Relaxed surfaces of PrSbO4 (P21/c)

Miller indices refer to the conventional cell with roughly a = 7.7 Å, b = 5.6 Å, c = 7.7 Å, beta = 100.8°. A slab's termination, or an adsorbate's site, needn't be the most stable one. Unless it was free, the lattice is the bulk crystal's, which may come from another functional.

A (012) slab (48 O, 12 Pr and 12 Sb atoms), relaxed in r2SCAN:
72
Lattice="7.6964 0 0 -1.4491 13.4676 0 0 0 25.2169" pbc="T T F"
O 4.89 12.334 8.004
O 7.407 1.632 8.365
O 6.211 8.556 8.459
O 3.442 7.576 8.574
O 3.379 2.635 8.843
O 1.553 5.048 8.816
O 0.738 12.032 8.986
Pr 6.316 10.806 9.1
Sb 6.18 0.367 9.171
Sb 5.155 7.126 9.186
Pr 7.065 3.869 9.399
O 4.665 5.119 9.363
Pr 1.952 0.957 9.492
Pr 1.348 7.318 9.574
O 6.865 6.266 9.707
O 2.923 13.192 9.772
Sb 2.953 4.193 9.87
Sb 2.212 11.342 10.038
O 1.194 9.701 10.122
O 6.052 13.042 10.31
O 3.953 10.486 10.388
O 5.895 1.891 10.459
O 1.303 3.12 10.52
O 5.042 7.781 11.022
O 2.617 5.887 11.104
O 6.26 10.422 11.456
O 3.655 3.302 11.655
O 1.89 0.611 11.846
O 6.538 4.016 11.75
O 1.855 11.648 11.937
O 0.696 7.439 12.033
Sb 4.643 9.435 12.057
Sb 5.356 2.543 12.287
Pr 6.348 6.252 12.398
O 2.928 8.603 12.524
Pr 0.476 9.716 12.62
Pr 5.771 12.946 12.597
O 4.769 0.591 12.693
Pr 1.348 2.942 12.819
Sb 2.341 6.651 12.93
O 7 1.755 13.184
Sb 1.604 13.227 13.16
O 4.392 11.014 13.28
O 5.806 8.583 13.371
O 1.158 5.178 13.467
O 4.041 5.891 13.562
O -0.013 12.239 13.761
O 5.08 3.307 14.113
O 2.654 1.413 14.195
O 6.394 6.074 14.696
O 1.802 7.303 14.758
O 2.295 12.175 14.829
O 0.196 9.619 14.907
O 5.053 12.961 15.094
Sb 4.035 11.319 15.179
Sb 4.743 5.001 15.346
O 3.324 9.469 15.445
O 0.832 2.928 15.51
Pr 6.348 1.876 15.643
Pr 5.744 8.237 15.725
Pr 0.631 5.325 15.818
O 3.031 4.075 15.854
Sb 2.541 2.068 16.03
Sb 1.517 8.827 16.046
Pr -0.068 11.855 16.117
O 5.51 10.629 16.231
O 6.143 4.146 16.401
O 4.318 6.558 16.374
O 4.255 1.618 16.643
O 1.485 0.638 16.757
O 0.289 7.562 16.852
O 1.358 10.327 17.213

A (012) slab with H added as an adsorbate (1 H, 48 O, 12 Pr and 12 Sb atoms, net moment 1 μB), relaxed in r2SCAN with the first 47 atoms held:
73
Lattice="7.6964 0 0 -1.4491 13.4676 0 0 0 25.2169" pbc="T T F"
O 4.89 12.334 6.754
O 7.407 1.632 7.115
O 6.211 8.556 7.209
O 3.442 7.576 7.324
O 3.379 2.635 7.593
O 1.553 5.048 7.566
O 0.738 12.032 7.736
Pr 6.316 10.806 7.85
Sb 6.18 0.367 7.921
Sb 5.155 7.126 7.936
Pr 7.065 3.869 8.149
O 4.665 5.119 8.113
Pr 1.952 0.957 8.242
Pr 1.348 7.318 8.324
O 6.865 6.266 8.457
O 2.923 13.192 8.522
Sb 2.953 4.193 8.62
Sb 2.212 11.342 8.788
O 1.194 9.701 8.872
O 3.953 10.486 9.138
O 6.052 13.042 9.06
O 5.895 1.891 9.209
O 1.303 3.12 9.27
O 5.042 7.781 9.772
O 2.617 5.887 9.854
O 6.26 10.422 10.206
O 3.655 3.302 10.405
O 6.538 4.016 10.5
O 1.89 0.611 10.596
O 1.855 11.648 10.687
O 0.696 7.439 10.783
Sb 4.643 9.435 10.807
Sb 5.356 2.543 11.037
Pr 6.348 6.252 11.148
O 2.928 8.603 11.274
Pr 5.771 12.946 11.347
O 4.769 0.591 11.443
Pr 0.476 9.716 11.37
Pr 1.348 2.942 11.569
Sb 2.341 6.651 11.68
O 7 1.755 11.934
Sb 1.604 13.227 11.91
O 4.392 11.014 12.03
O 5.806 8.583 12.121
O 1.158 5.178 12.217
O 4.041 5.891 12.312
O -0.013 12.239 12.511
O 2.631 1.422 12.949
O 5.074 3.28 12.863
O 6.334 6.061 13.45
O 1.959 7.217 13.578
O 2.303 12.248 13.575
O 0.293 9.546 13.705
O 5.035 13.008 13.832
Sb 4.039 11.356 13.925
Sb 4.739 4.934 14.008
O 0.808 2.969 14.258
O 3.319 9.593 14.279
Pr 6.361 1.861 14.426
H 3.354 6.866 14.536
Pr 5.843 8.367 14.453
O 3.017 4.106 14.57
Pr 0.586 5.36 14.56
Sb 2.513 2.09 14.779
O 5.581 10.693 14.93
Pr -0.048 11.902 14.872
O 4.178 6.588 15.017
Sb 1.52 8.829 15.063
O 6.066 4.171 15.179
O 4.233 1.655 15.388
O 1.42 0.71 15.534
O 0.045 7.52 15.576
O 1.166 10.43 16.096

A (012) slab with H added as an adsorbate (1 H, 48 O, 12 Pr and 12 Sb atoms, net moment 1 μB), relaxed in r2SCAN with the first 47 atoms held:
73
Lattice="7.6964 0 0 -1.4491 13.4676 0 0 0 25.2169" pbc="T T F"
O 4.89 12.334 6.754
O 7.407 1.632 7.115
O 6.211 8.556 7.209
O 3.442 7.576 7.324
O 3.379 2.635 7.593
O 1.553 5.048 7.566
O 0.738 12.032 7.736
Pr 6.316 10.806 7.85
Sb 6.18 0.367 7.921
Sb 5.155 7.126 7.936
Pr 7.065 3.869 8.149
O 4.665 5.119 8.113
Pr 1.952 0.957 8.242
Pr 1.348 7.318 8.324
O 6.865 6.266 8.457
O 2.923 13.192 8.522
Sb 2.953 4.193 8.62
Sb 2.212 11.342 8.788
O 1.194 9.701 8.872
O 3.953 10.486 9.138
O 6.052 13.042 9.06
O 5.895 1.891 9.209
O 1.303 3.12 9.27
O 5.042 7.781 9.772
O 2.617 5.887 9.854
O 6.26 10.422 10.206
O 3.655 3.302 10.405
O 6.538 4.016 10.5
O 1.89 0.611 10.596
O 1.855 11.648 10.687
O 0.696 7.439 10.783
Sb 4.643 9.435 10.807
Sb 5.356 2.543 11.037
Pr 6.348 6.252 11.148
O 2.928 8.603 11.274
Pr 5.771 12.946 11.347
O 4.769 0.591 11.443
Pr 0.476 9.716 11.37
Pr 1.348 2.942 11.569
Sb 2.341 6.651 11.68
O 7 1.755 11.934
Sb 1.604 13.227 11.91
O 4.392 11.014 12.03
O 5.806 8.583 12.121
O 1.158 5.178 12.217
O 4.041 5.891 12.312
O -0.013 12.239 12.511
O 2.655 1.469 12.938
O 5.14 3.334 12.92
O 6.41 5.896 13.48
O 1.858 7.23 13.513
O 2.301 12.303 13.522
O 0.324 9.538 13.645
O 5.194 12.978 13.82
Sb 4.688 5.009 14.029
Sb 4.081 11.339 14.049
Pr 6.364 1.737 14.349
O 0.778 2.937 14.327
O 3.459 9.28 14.277
Pr 5.798 8.255 14.464
O 3.006 4.081 14.579
Pr 0.755 5.364 14.558
Sb 2.522 2.056 14.781
Sb 1.638 8.788 14.823
Pr 0.044 11.826 14.837
O 5.726 10.564 14.89
O 4.362 6.502 15.156
O 4.267 1.71 15.409
O 5.999 4.117 15.387
O 1.503 0.64 15.544
O 0.399 7.51 15.619
O 1.437 10.297 15.965
H 5.551 4.095 16.242

A (012) slab with H added as an adsorbate (1 H, 48 O, 12 Pr and 12 Sb atoms, net moment 1 μB), relaxed in HSE06+D4 with the first 47 atoms held:
73
Lattice="7.6964 0 0 -1.4491 13.4676 0 0 0 25.2169" pbc="T T F"
O 4.89 12.334 6.754
O 7.407 1.632 7.115
O 6.211 8.556 7.209
O 3.442 7.576 7.324
O 3.379 2.635 7.593
O 1.553 5.048 7.566
O 0.738 12.032 7.736
Pr 6.316 10.806 7.85
Sb 6.18 0.367 7.921
Sb 5.155 7.126 7.936
Pr 7.065 3.869 8.149
O 4.665 5.119 8.113
Pr 1.952 0.957 8.242
Pr 1.348 7.318 8.324
O 6.865 6.266 8.457
O 2.923 13.192 8.522
Sb 2.953 4.193 8.62
Sb 2.212 11.342 8.788
O 1.194 9.701 8.872
O 3.953 10.486 9.138
O 6.052 13.042 9.06
O 5.895 1.891 9.209
O 1.303 3.12 9.27
O 5.042 7.781 9.772
O 2.617 5.887 9.854
O 6.26 10.422 10.206
O 3.655 3.302 10.405
O 6.538 4.016 10.5
O 1.89 0.611 10.596
O 1.855 11.648 10.687
O 0.696 7.439 10.783
Sb 4.643 9.435 10.807
Sb 5.356 2.543 11.037
Pr 6.348 6.252 11.148
O 2.928 8.603 11.274
Pr 5.771 12.946 11.347
O 4.769 0.591 11.443
Pr 0.476 9.716 11.37
Pr 1.348 2.942 11.569
Sb 2.341 6.651 11.68
O 7 1.755 11.934
Sb 1.604 13.227 11.91
O 4.392 11.014 12.03
O 5.806 8.583 12.121
O 1.158 5.178 12.217
O 4.041 5.891 12.312
O -0.013 12.239 12.511
O 2.661 1.473 12.912
O 5.143 3.338 12.898
O 6.408 5.901 13.462
O 1.878 7.224 13.498
O 2.301 12.302 13.502
O 0.334 9.52 13.622
O 5.168 12.989 13.79
Sb 4.691 5.004 14.003
Sb 4.086 11.34 14.017
Pr 6.361 1.74 14.316
O 0.792 2.932 14.31
O 3.46 9.273 14.274
Pr 5.782 8.249 14.437
O 3.015 4.076 14.536
Pr 0.755 5.365 14.524
Sb 2.529 2.056 14.743
Sb 1.647 8.783 14.791
O 5.733 10.566 14.83
Pr 0.061 11.816 14.815
O 4.383 6.485 15.136
O 6 4.11 15.344
O 4.269 1.72 15.363
O 1.533 0.629 15.496
O 0.441 7.497 15.592
O 1.436 10.287 15.924
H 5.564 4.087 16.2

A (012) slab (48 O, 12 Pr and 12 Sb atoms), relaxed in HSE06+D4 with the first 47 atoms held:
72
Lattice="7.6964 0 0 -1.4491 13.4676 0 0 0 25.2169" pbc="T T F"
O 4.89 12.334 6.754
O 7.407 1.632 7.115
O 6.211 8.556 7.209
O 3.442 7.576 7.324
O 3.379 2.635 7.593
O 1.553 5.048 7.566
O 0.738 12.032 7.736
Pr 6.316 10.806 7.85
Sb 6.18 0.367 7.921
Sb 5.155 7.126 7.936
Pr 7.065 3.869 8.149
O 4.665 5.119 8.113
Pr 1.952 0.957 8.242
Pr 1.348 7.318 8.324
O 6.865 6.266 8.457
O 2.923 13.192 8.522
Sb 2.953 4.193 8.62
Sb 2.212 11.342 8.788
O 1.194 9.701 8.872
O 3.953 10.486 9.138
O 6.052 13.042 9.06
O 5.895 1.891 9.209
O 1.303 3.12 9.27
O 5.042 7.781 9.772
O 2.617 5.887 9.854
O 6.26 10.422 10.206
O 3.655 3.302 10.405
O 6.538 4.016 10.5
O 1.89 0.611 10.596
O 1.855 11.648 10.687
O 0.696 7.439 10.783
Sb 4.643 9.435 10.807
Sb 5.356 2.543 11.037
Pr 6.348 6.252 11.148
O 2.928 8.603 11.274
Pr 5.771 12.946 11.347
O 4.769 0.591 11.443
Pr 0.476 9.716 11.37
Pr 1.348 2.942 11.569
Sb 2.341 6.651 11.68
O 7 1.755 11.934
Sb 1.604 13.227 11.91
O 4.392 11.014 12.03
O 5.806 8.583 12.121
O 1.158 5.178 12.217
O 4.041 5.891 12.312
O -0.013 12.239 12.511
O 5.079 3.31 12.845
O 2.662 1.419 12.918
O 6.39 6.074 13.427
O 1.812 7.31 13.491
O 0.194 9.623 13.633
O 2.302 12.182 13.562
O 5.037 12.963 13.826
Sb 4.03 11.324 13.907
Sb 4.744 4.999 14.073
O 0.845 2.928 14.232
O 3.308 9.487 14.18
Pr 6.346 1.886 14.359
Pr 5.74 8.233 14.449
Pr 0.625 5.326 14.533
O 3.043 4.07 14.575
Sb 2.55 2.071 14.741
Sb 1.511 8.835 14.761
Pr -0.072 11.852 14.845
O 5.499 10.63 14.943
O 6.146 4.145 15.11
O 4.334 6.551 15.096
O 4.258 1.629 15.35
O 1.51 0.636 15.46
O 0.296 7.566 15.556
O 1.347 10.323 15.926

A (012) slab with H added as an adsorbate (1 H, 48 O, 12 Pr and 12 Sb atoms, net moment 1 μB), relaxed in HSE06+D4 with the first 47 atoms held:
73
Lattice="7.6964 0 0 -1.4491 13.4676 0 0 0 25.2169" pbc="T T F"
O 4.89 12.334 6.754
O 7.407 1.632 7.115
O 6.211 8.556 7.209
O 3.442 7.576 7.324
O 3.379 2.635 7.593
O 1.553 5.048 7.566
O 0.738 12.032 7.736
Pr 6.316 10.806 7.85
Sb 6.18 0.367 7.921
Sb 5.155 7.126 7.936
Pr 7.065 3.869 8.149
O 4.665 5.119 8.113
Pr 1.952 0.957 8.242
Pr 1.348 7.318 8.324
O 6.865 6.266 8.457
O 2.923 13.192 8.522
Sb 2.953 4.193 8.62
Sb 2.212 11.342 8.788
O 1.194 9.701 8.872
O 3.953 10.486 9.138
O 6.052 13.042 9.06
O 5.895 1.891 9.209
O 1.303 3.12 9.27
O 5.042 7.781 9.772
O 2.617 5.887 9.854
O 6.26 10.422 10.206
O 3.655 3.302 10.405
O 6.538 4.016 10.5
O 1.89 0.611 10.596
O 1.855 11.648 10.687
O 0.696 7.439 10.783
Sb 4.643 9.435 10.807
Sb 5.356 2.543 11.037
Pr 6.348 6.252 11.148
O 2.928 8.603 11.274
Pr 5.771 12.946 11.347
O 4.769 0.591 11.443
Pr 0.476 9.716 11.37
Pr 1.348 2.942 11.569
Sb 2.341 6.651 11.68
O 7 1.755 11.934
Sb 1.604 13.227 11.91
O 4.392 11.014 12.03
O 5.806 8.583 12.121
O 1.158 5.178 12.217
O 4.041 5.891 12.312
O -0.013 12.239 12.511
O 5.075 3.284 12.844
O 2.639 1.429 12.922
O 6.329 6.057 13.43
O 1.968 7.216 13.561
O 2.308 12.256 13.559
O 0.292 9.546 13.679
O 5.019 13.01 13.816
Sb 4.033 11.361 13.902
Sb 4.74 4.932 13.985
O 0.822 2.97 14.232
O 3.305 9.614 14.254
Pr 6.359 1.87 14.389
Pr 5.842 8.367 14.429
O 3.03 4.101 14.543
Pr 0.582 5.364 14.524
H 3.363 6.861 14.518
Sb 2.523 2.093 14.739
Pr -0.055 11.898 14.849
O 5.571 10.695 14.893
O 4.19 6.583 14.986
Sb 1.516 8.834 15.026
O 6.069 4.169 15.14
O 4.237 1.665 15.342
O 1.446 0.708 15.485
O 0.049 7.524 15.525
O 1.157 10.426 16.055
